Relaxed surfaces of CsY10O10 (I4/mmm)

Miller indices refer to the conventional cell with roughly a = 3.9 Å, c = 64.0 Å. A slab's termination, or an adsorbate's site, needn't be the most stable one. Unless it was free, the lattice is the bulk crystal's, which may come from another functional.

A (001) slab (2 Cs, 20 O and 20 Y atoms, net moment 0.6 μB), relaxed in r2SCAN+rVV10 with the first 36 atoms held:
42
Lattice="5.5529 0 0 0 5.5529 0 0 0 48.5794" pbc="T T F"
O 1.388 1.388 13.325
O 4.165 1.388 13.325
O 1.388 4.165 13.325
O 4.165 4.165 13.325
Y 0 0 14.421
Y 2.776 2.776 14.421
Y 2.776 0 17.743
Y 0 2.776 17.743
O 1.388 1.388 18.8
O 4.165 1.388 18.8
O 1.388 4.165 18.8
O 4.165 4.165 18.8
Y 0 0 19.85
Y 2.776 2.776 19.85
Y 2.776 0 23.237
Y 0 2.776 23.237
O 1.388 1.388 24.29
O 4.165 1.388 24.29
O 1.388 4.165 24.29
O 4.165 4.165 24.29
Y 0 0 25.342
Y 2.776 2.776 25.342
Y 2.776 0 28.73
Y 0 2.776 28.73
O 1.388 1.388 29.779
O 4.165 1.388 29.779
O 1.388 4.165 29.779
O 4.165 4.165 29.779
Y 0 0 30.836
Y 2.776 2.776 30.836
Y 2.776 0 34.158
Y 0 2.776 34.158
O 1.388 1.388 35.255
O 4.165 1.388 35.255
O 1.388 4.165 35.255
O 4.165 4.165 35.255
Cs 0 0 8.412
Y 2.776 0 12.331
Y 0 2.776 12.333
Y 0 0 36.246
Y 2.776 2.776 36.248
Cs 0 2.776 40.167

A (001) slab (2 Cs, 20 O and 20 Y atoms, net moment 0.1 μB), relaxed in r2SCAN+rVV10:
42
Lattice="3.9265 0 0 0 7.853 0 0 0 48.5794" pbc="T T F"
Cs 0 0.062 8.517
Y 1.963 1.94 12.344
Y 1.963 5.949 12.337
O 0 1.971 13.338
O 1.963 3.946 13.272
O 0 5.919 13.336
O 1.963 0.017 13.396
Y 0 3.947 14.407
Y 0 0.018 14.476
Y 1.963 1.966 17.742
Y 1.963 5.894 17.742
O 1.963 0.004 18.799
O 0 1.969 18.803
O 1.963 3.931 18.794
O 0 5.894 18.802
Y 0 3.931 19.85
Y 0 0.005 19.85
Y 1.963 1.963 23.236
Y 1.963 5.889 23.236
O 1.963 0 24.289
O 0 1.963 24.291
O 1.963 3.926 24.289
O 0 5.89 24.29
Y 0 0 25.343
Y 0 3.927 25.343
Y 1.963 1.959 28.729
Y 1.963 5.885 28.73
O 0 1.959 29.78
O 1.963 3.922 29.777
O 0 5.886 29.785
O 1.963 7.848 29.777
Y 0 3.922 30.837
Y 0 7.85 30.837
Y 1.963 1.945 34.103
Y 1.963 5.869 34.172
O 0 1.946 35.183
O 1.963 3.898 35.243
O 1.963 7.845 35.241
O 0 5.87 35.307
Y 0 0.023 36.236
Y 0 3.867 36.242
Cs 1.963 1.901 40.063

A (001) slab with Cs beyond the crystal's formula (2 Cs, 10 O and 10 Y atoms, net moment 0.9 μB), relaxed in r2SCAN+rVV10:
22
Lattice="3.9265 0 0 0 3.9265 0 0 0 48.5794" pbc="T T F"
Cs 0 0 8.408
Y 1.963 1.963 12.313
O 1.963 0 13.33
O 0 1.963 13.33
Y 0 0 14.416
Y 1.963 1.963 17.749
O 1.963 0 18.803
O 0 1.963 18.803
Y 0 0 19.855
Y 1.963 1.963 23.237
O 1.963 0 24.29
O 0 1.963 24.29
Y 0 0 25.342
Y 1.963 1.963 28.724
O 1.963 0 29.777
O 0 1.963 29.777
Y 0 0 30.831
Y 1.963 1.963 34.163
O 1.963 0 35.249
O 0 1.963 35.249
Y 0 0 36.266
Cs 1.963 1.963 40.172
